Relaxed structures: Im-3m Li(110) on Fm-3m HfB12(111)

11 cells of Li(110) on 4 of HfB12(111), with [1-15] along [1-21]; the film is strained by +3.3% and −3.1% in the plane and +0.5% along its normal. The learned potential PET-MAD placed the film on the substrate, for up to three pairs of terminations. DFT then relaxed up to 6 Å on each side of the interface, with the rest of the substrate held and the rest of the film rigid, and the same atoms of each slab alone.

The interface (B144Hf12Li55), relaxed in r2SCAN+rVV10:
211
Lattice="0 9.0185 0 -10.4137 0 0 0 0 36" pbc="T T F"
B -9.895 1.277 6.515
B -4.688 1.277 6.515
B -6.437 4.288 6.504
B -1.231 4.288 6.504
B -7.291 5.786 6.515
B -2.084 5.786 6.515
B -9.041 8.797 6.504
B -3.834 8.797 6.504
B -6.392 1.313 6.804
B -1.185 1.313 6.804
B -7.224 2.789 6.829
B -2.018 2.789 6.829
B -8.996 5.822 6.804
B -3.789 5.822 6.804
B -9.828 7.298 6.829
B -4.621 7.298 6.829
B -8.97 2.669 6.89
B -3.763 2.669 6.89
B -9.971 4.391 6.869
B -4.764 4.391 6.869
B -6.366 7.178 6.89
B -1.16 7.178 6.89
B -7.367 8.9 6.869
B -2.161 8.9 6.869
B -10.379 1.965 8.133
B -5.172 1.965 8.133
B -6.077 3.58 8.137
B -0.87 3.58 8.137
B -7.775 6.474 8.133
B -2.569 6.474 8.133
B -8.68 8.089 8.137
B -3.473 8.089 8.137
B -9.561 3.489 8.272
B -4.354 3.489 8.272
B -6.957 7.998 8.272
B -1.751 7.998 8.272
Hf -7.819 1.493 9.033
Hf -2.612 1.493 9.033
Hf -5.215 6.002 9.033
Hf -0.009 6.002 9.033
B -5.207 1.025 9.55
B 0 1.025 9.55
B -8.685 3.997 9.59
B -6.918 4.015 9.552
B -3.478 3.997 9.59
B -1.711 4.015 9.552
B -7.81 5.534 9.55
B -2.603 5.534 9.55
B -9.521 8.524 9.552
B -6.082 8.507 9.59
B -4.314 8.524 9.552
B -0.875 8.507 9.59
B -8.646 0 11.016
B -6.975 0 11.016
B -3.439 0 11.016
B -1.768 0 11.016
B -9.53 1.531 11.016
B -6.091 1.531 11.016
B -4.323 1.531 11.016
B -0.884 1.531 11.016
B -8.694 2.978 11.016
B -6.926 2.978 11.016
B -3.487 2.978 11.016
B -1.719 2.978 11.016
B -9.578 4.509 11.016
B -6.042 4.509 11.016
B -4.372 4.509 11.016
B -0.835 4.509 11.016
B -8.694 6.04 11.016
B -6.926 6.04 11.016
B -3.487 6.04 11.016
B -1.719 6.04 11.016
B -9.53 7.487 11.016
B -6.091 7.487 11.016
B -4.323 7.487 11.016
B -0.884 7.487 11.016
B -9.53 0.51 12.46
B -6.091 0.51 12.46
B -4.323 0.51 12.46
B -0.884 0.51 12.46
B -7.81 3.488 12.46
B -2.603 3.488 12.46
B -8.694 5.02 12.46
B -6.926 5.02 12.46
B -3.487 5.02 12.46
B -1.719 5.02 12.46
B -5.207 7.998 12.46
B 0 7.998 12.46
Hf -5.207 3.006 13.142
Hf 0 3.006 13.142
Hf -7.81 7.515 13.142
Hf -2.603 7.515 13.142
B -8.676 0.969 13.839
B -3.49 0.994 13.825
B -1.716 0.987 13.829
B -7.79 2.512 13.838
B -2.61 2.511 13.813
B -9.532 5.489 13.814
B -6.087 5.504 13.815
B -4.328 5.519 13.81
B -0.891 5.499 13.817
B -0.002 7.006 13.807
B -5.223 7.053 13.844
B -6.91 0.994 13.854
B -1.707 3.008 15.239
B -0.887 4.448 15.23
B -9.52 4.47 15.247
B -4.345 4.493 15.243
B -8.621 5.98 15.248
B -6.944 6.067 15.248
B -9.533 7.479 15.244
B -3.455 0.001 15.288
B -9.562 1.468 15.292
B -6.039 1.535 15.316
B -4.35 1.518 15.291
B -0.812 1.459 15.283
B -8.695 3.029 15.252
B -6.941 3.047 15.324
B -3.47 3.05 15.26
B -6.097 4.498 15.267
B -3.461 6.025 15.252
B -1.791 5.954 15.282
B -0.89 7.466 15.259
B -6.075 7.611 15.322
B -4.304 7.57 15.282
B -8.706 8.952 15.287
B -1.69 8.959 15.263
B -6.934 0.037 15.374
B -2.486 0.516 16.744
B -3.377 2.05 16.734
B -5.233 5.02 16.735
B -9.552 6.351 16.696
B -4.311 6.556 16.738
B -8.004 0.54 16.803
B -6.986 2.002 16.813
B -1.539 2.114 16.786
B -8.844 2.16 16.789
B -0.018 4.75 16.771
B -0.903 6.372 16.751
B -6.081 6.594 16.755
Hf -4.999 0.004 17.219
Hf -2.786 4.572 17.164
Hf -7.703 4.668 17.157
Hf -0.046 8.767 17.163
B -0.032 2.02 17.847
B -0.842 3.483 17.85
B -4.416 2.535 17.916
B -9.566 3.445 17.873
B -8.654 6.978 17.921
B -7.007 7.18 18.034
B -2.482 8.469 18.038
B -5.258 3.958 18.077
B -1.736 6.978 18.095
B -3.411 7.063 18.074
B -8.053 8.479 18.126
B -6.064 2.438 18.169
Li -8.387 1.59 18.898
Li -2.276 1.719 18.901
Li -10.347 5.542 18.883
Li -5.272 6.088 19.016
Li -6.41 0.296 19.831
Li -7.152 3.901 19.878
Li -0.656 8.274 19.948
Li -2.632 5.53 19.983
Li -4.714 2.824 20.128
Li -8.093 7.038 20.115
Li -3.61 8.353 20.08
Li -0.003 3.017 20.245
Li -7.371 2.095 22.206
Li -0.575 6.306 22.178
Li -1.625 0.637 22.288
Li -2.357 3.672 22.309
Li -5.315 4.712 22.27
Li -8.437 5.107 22.327
Li -6.231 7.662 22.325
Li -9.091 8.76 22.268
Li -4.499 1.18 22.425
Li -3.348 7.011 22.538
Li -6.884 0.41 24.75
Li -9.724 1.23 24.75
Li -2.15 2.05 24.75
Li -4.99 2.87 24.75
Li -7.831 3.69 24.75
Li -0.257 4.509 24.75
Li -3.097 5.329 24.75
Li -5.937 6.149 24.75
Li -8.777 6.969 24.75
Li -1.204 7.789 24.75
Li -4.044 8.609 24.75
Li -1.677 0.412 27.178
Li -4.518 1.231 27.178
Li -7.358 2.051 27.178
Li -10.198 2.871 27.178
Li -2.624 3.691 27.178
Li -5.464 4.511 27.178
Li -8.304 5.331 27.178
Li -0.731 6.151 27.178
Li -3.571 6.97 27.178
Li -6.411 7.79 27.178
Li -9.251 8.61 27.178
Li -6.885 0.411 29.552
Li -9.725 1.23 29.552
Li -2.152 2.05 29.552
Li -4.992 2.87 29.552
Li -7.832 3.69 29.552
Li -0.258 4.51 29.552
Li -3.098 5.33 29.552
Li -5.938 6.15 29.552
Li -8.778 6.97 29.552
Li -1.205 7.789 29.552
Li -4.045 8.609 29.552

The strained slab of Im-3m Li(110) alone (Li55), relaxed in r2SCAN+rVV10:
55
Lattice="0 9.0185 0 -10.4137 0 0 0 0 23.04" pbc="T T F"
Li -6.474 0.468 6.742
Li -9.305 1.28 6.745
Li -4.574 2.91 6.718
Li -10.247 4.562 6.743
Li -2.671 5.372 6.747
Li -5.509 6.216 6.697
Li -0.782 7.835 6.733
Li -3.613 8.673 6.734
Li -1.738 2.105 6.752
Li -7.408 3.761 6.753
Li -8.353 7.028 6.758
Li -1.514 0.423 9.122
Li -4.361 1.247 9.116
Li -7.201 2.067 9.123
Li -10.038 2.89 9.119
Li -2.465 3.704 9.127
Li -5.304 4.543 9.102
Li -8.147 5.349 9.132
Li -0.566 6.162 9.118
Li -3.396 6.987 9.115
Li -6.237 7.787 9.104
Li -9.089 8.626 9.129
Li -6.886 0.399 11.541
Li -9.726 1.218 11.541
Li -2.153 2.038 11.541
Li -4.993 2.858 11.541
Li -7.833 3.678 11.541
Li -0.259 4.498 11.541
Li -3.1 5.318 11.541
Li -5.94 6.138 11.541
Li -8.78 6.958 11.541
Li -1.206 7.777 11.541
Li -4.046 8.597 11.541
Li -1.68 0.4 13.969
Li -4.52 1.22 13.969
Li -7.36 2.04 13.969
Li -10.2 2.86 13.969
Li -2.627 3.679 13.969
Li -5.467 4.499 13.969
Li -8.307 5.319 13.969
Li -0.733 6.139 13.969
Li -3.573 6.959 13.969
Li -6.413 7.779 13.969
Li -9.254 8.599 13.969
Li -6.888 0.399 16.343
Li -9.728 1.219 16.343
Li -2.154 2.039 16.343
Li -4.994 2.859 16.343
Li -7.834 3.679 16.343
Li -0.261 4.498 16.343
Li -3.101 5.318 16.343
Li -5.941 6.138 16.343
Li -8.781 6.958 16.343
Li -1.207 7.778 16.343
Li -4.048 8.598 16.343
